Relaxed structures: VSi2 on Cd2SeTe(110)

The contact is strained to fit the semiconductor's face, in one or more orientations, and the learned potential PET-MAD chose the terminations. DFT then relaxed each cell, with the semiconductor's middle held.

A periodic cell with two interfaces (Cd24Se13Si40Te14V22), relaxed in r2SCAN:
113
Lattice="4.5008 6.3242 0 -4.5008 6.3242 0 -0.3014 -5.5389 42.9282" pbc="T T T"
Cd 0 6.213 0
Te -2.25 7.905 0
Te 2.25 7.905 0
Cd 0 12.537 0
Cd -2.25 3.273 2.25
Cd 2.25 3.273 2.25
Se 0 4.744 2.25
Se 0 11.068 2.25
Cd 0 -0.111 4.5
Cd 0 6.213 4.5
Te -2.25 7.905 4.5
Te 2.25 7.905 4.5
Se -0.004 4.735 6.731
Se 0.023 11.065 6.745
Cd -2.244 3.255 6.758
Cd 2.265 3.271 6.758
Cd -0.054 6.289 8.906
Cd 0.077 -0.202 9.041
Te 2.289 7.818 8.965
Te -2.271 7.981 9.061
Cd -2.382 3.295 11.066
Se -0.03 4.693 11.087
Cd 2.408 3.513 11.198
Se -4.397 4.933 11.377
Cd -0.792 5.252 13.518
Te -1.875 1.999 13.749
Te -1.893 8.35 13.709
Si -3.342 5.775 14.964
Si 1.419 5.898 14.973
V 0.366 1.737 15.579
V 2.526 3.835 15.627
V -2.038 3.852 15.639
V 0.349 8.092 15.581
Si -0.879 -0.335 16.277
Si -0.843 5.976 16.282
Si -4.243 3.896 16.786
Si 0.254 3.887 16.764
Si -1.887 1.773 16.909
Si 2.619 1.759 16.901
V -3.068 6.009 17.522
V 1.417 6 17.523
Si 0.296 8.117 18.15
Si 0.299 1.795 18.151
Si -1.932 3.888 18.168
Si 2.573 3.881 18.161
Si -0.819 -0.33 18.798
Si -0.815 5.995 18.806
V -1.938 1.781 19.489
V 2.559 1.782 19.487
V -4.198 3.889 19.479
V 0.301 3.883 19.485
Si 1.431 -0.327 20.174
Si 1.43 5.995 20.168
Si 0.33 1.781 20.812
Si -1.97 3.886 20.808
Si 2.531 3.888 20.812
Si 0.332 8.108 20.808
V -0.821 -0.328 21.449
V -0.82 5.996 21.446
Si -1.972 1.78 22.089
Si 2.533 1.782 22.092
Si -4.17 3.885 22.083
Si 0.328 3.886 22.087
Si 1.426 -0.328 22.723
Si 1.431 5.994 22.722
V 0.307 1.784 23.428
V -1.936 3.886 23.399
V 2.549 3.888 23.425
V 0.296 8.102 23.403
Si -0.822 -0.328 24.095
Si -0.82 5.994 24.098
Si 0.271 -2.446 24.733
Si -1.932 1.781 24.73
Si 0.314 3.881 24.75
Si 2.558 1.797 24.754
V 1.428 -0.329 25.337
V 1.443 5.99 25.377
Si -1.887 3.905 25.953
Si 0.258 8.089 25.987
Si 0.244 1.785 26.113
Si 2.593 3.891 26.156
Si -0.804 -0.333 26.632
Si -0.804 5.998 26.605
V 0.423 -2.491 27.283
V 2.532 1.735 27.315
V -2.078 1.847 27.295
V 0.296 3.91 27.351
Si 1.483 -0.38 27.861
Si 1.43 5.979 27.987
Se -1.799 3.82 28.843
Te 0.031 8.198 29.077
Cd -0.77 0.335 29.516
Te 1.147 2.542 29.538
Cd -2.386 4.26 31.692
Se -0.248 5.731 31.73
Se -0.336 -0.925 31.785
Cd 1.809 4.115 31.86
Te -2.553 2.391 33.813
Cd -0.328 0.674 33.96
Te 1.945 2.317 33.991
Cd -0.285 6.969 34.012
Cd -2.549 4.018 36.126
Se -0.3 -0.812 36.19
Cd 1.947 4.059 36.187
Se -0.304 5.506 36.233
Cd -0.301 0.674 38.428
Te -2.552 2.366 38.428
Te 1.949 2.366 38.428
Cd -0.301 6.998 38.428
Se -0.301 -0.795 40.678
Cd -2.552 4.059 40.678
Cd 1.949 4.059 40.678
Se -0.301 5.529 40.678

A periodic cell with two interfaces (Cd35Se19Si62Te18V33), relaxed in r2SCAN:
167
Lattice="4.5008 6.3242 0 -9.0015 6.3242 0 -5.5164 1.0818 41.652" pbc="T T T"
Te -2.25 1.58 0
Cd -4.501 6.213 0
Cd 0 6.213 0
Te -6.751 7.905 0
Te -2.25 7.905 0
Cd -4.501 12.537 0
Cd -2.25 3.273 2.25
Se -4.501 4.744 2.25
Se 0 4.744 2.25
Cd -6.751 9.598 2.25
Cd -2.25 9.598 2.25
Se -4.501 11.068 2.25
Te -2.25 1.58 4.5
Cd -9.002 6.213 4.5
Cd -4.501 6.213 4.5
Cd 0 6.213 4.5
Te -6.751 7.905 4.5
Te -2.25 7.905 4.5
Se -0.052 4.644 6.635
Se -4.46 4.75 6.676
Se -4.486 11.011 6.703
Cd -2.296 3.2 6.816
Cd -6.776 9.591 6.834
Cd -2.18 9.614 6.77
Cd -8.979 6.554 8.576
Te -2.434 1.396 8.947
Cd -0.27 6.115 8.861
Cd -4.304 6.286 8.851
Te -6.623 7.878 9.143
Te -2.19 8.105 9.157
Se -0.07 4.217 10.611
Se -4.186 4.662 10.877
Cd -2.32 2.641 11.522
Cd -6.886 8.073 11.977
Cd -1.91 8.12 12.015
Se -9.44 6.972 12.204
Se -4.131 9.71 12.403
Si -0.578 4.535 12.861
Si -3.381 5.623 12.853
Si -5.732 6.057 13.532
Si -7.257 10.37 13.514
Si 0.352 8.225 13.553
V -8.865 8.612 14.138
V -2.511 3.664 14.222
V -7.343 4.324 14.206
V -1.372 6.455 14.19
V -4.074 7.781 14.171
V -5.52 11.982 14.155
Si -4.938 3.991 14.788
Si 1.059 6.089 14.768
Si -6.457 8.189 14.852
Si -1.828 1.485 15.366
Si -8.057 6.465 15.393
Si -2.065 8.586 15.403
Si -0.569 4.404 15.508
Si -3.32 5.68 15.505
Si -4.809 9.879 15.484
V -4.196 1.87 16.13
V -5.69 6.094 16.139
V -7.2 10.293 16.105
Si -4.058 7.853 16.748
Si -8.832 8.515 16.717
Si -5.566 12.086 16.721
Si -2.56 3.629 16.751
Si -7.314 4.3 16.753
Si -1.326 6.441 16.758
Si -4.942 3.971 17.37
Si 1.062 6.088 17.36
Si -6.445 8.195 17.388
V -1.808 1.518 18.064
V -0.567 4.328 18.088
V -3.312 5.737 18.093
V -8.072 6.436 18.064
V -2.073 8.538 18.085
V -4.814 9.952 18.072
Si -4.189 1.87 18.758
Si -5.693 6.083 18.756
Si -7.191 10.304 18.752
Si -2.556 3.606 19.4
Si -7.324 4.345 19.395
Si -1.317 6.459 19.406
Si -4.058 7.82 19.406
Si -8.824 8.564 19.389
Si -5.558 12.041 19.39
V -4.941 3.974 20.035
V 1.062 6.083 20.039
V -6.441 8.196 20.031
Si -0.555 4.298 20.677
Si -3.316 5.758 20.684
Si -8.062 6.409 20.67
Si -10.821 7.869 20.673
Si -2.061 8.513 20.68
Si -4.823 9.979 20.675
Si -4.189 1.868 21.314
Si -5.691 6.085 21.306
Si -7.189 10.304 21.314
V -2.561 3.636 21.997
V -7.315 4.319 21.992
V -10.07 5.747 22.005
V -1.304 6.428 22.014
V -4.07 7.843 22.01
V -8.815 8.531 21.998
Si -4.937 3.974 22.691
Si -6.442 8.195 22.692
Si -7.936 12.409 22.717
Si -0.565 4.335 23.332
Si -3.3 5.745 23.329
Si -8.073 6.437 23.319
Si -10.812 7.838 23.33
Si -2.075 8.541 23.33
Si -4.805 9.933 23.318
V -5.696 6.082 23.915
V -4.196 1.868 23.96
V -7.179 10.311 23.977
Si -2.6 3.678 24.566
Si -7.284 4.277 24.562
Si -8.783 8.49 24.579
Si -10.076 5.802 24.677
Si -1.268 6.375 24.688
Si -4.101 7.883 24.709
Si -4.949 4.015 25.222
Si -6.439 8.21 25.216
Si -7.927 12.401 25.283
V -3.307 5.782 25.875
V -8.014 6.377 25.898
V -10.772 7.978 25.906
V -2.049 8.527 25.873
V -4.809 10.019 25.852
V -9.61 10.516 25.902
Si -4.19 1.851 26.494
Si -5.574 6.286 26.5
Si -7.209 10.269 26.528
Te -2.697 3.901 27.685
Te -7.43 4.083 27.664
Cd -10.342 5.785 27.781
Te -8.692 8.303 27.762
Cd -1.682 6.888 28.023
Se -5.467 6.111 30.357
Cd -7.601 4.585 30.518
Cd -3.355 4.606 30.521
Se -10.095 5.687 30.477
Se -1.019 5.967 30.481
Cd -7.897 10.772 30.684
Te -3.263 2.711 32.585
Te -3.282 9.055 32.621
Cd -5.46 7.244 32.687
Cd -10.097 7.257 32.651
Cd -1.037 7.4 32.75
Te -7.801 8.872 32.682
Cd -3.26 4.341 34.891
Cd -7.774 4.368 34.905
Se -10.053 5.809 34.907
Se -5.506 5.815 34.937
Cd -7.792 10.651 34.887
Se -10.018 12.153 34.908
Cd -10.017 7.295 37.152
Cd -5.516 7.295 37.152
Cd -1.016 7.295 37.152
Te -12.268 8.986 37.152
Te -7.767 8.986 37.152
Te -3.266 8.986 37.152
Cd -7.767 4.355 39.402
Cd -3.266 4.355 39.402
Se -10.017 5.825 39.402
Se -5.516 5.825 39.402
Cd -7.767 10.679 39.402
Se -10.017 12.149 39.402
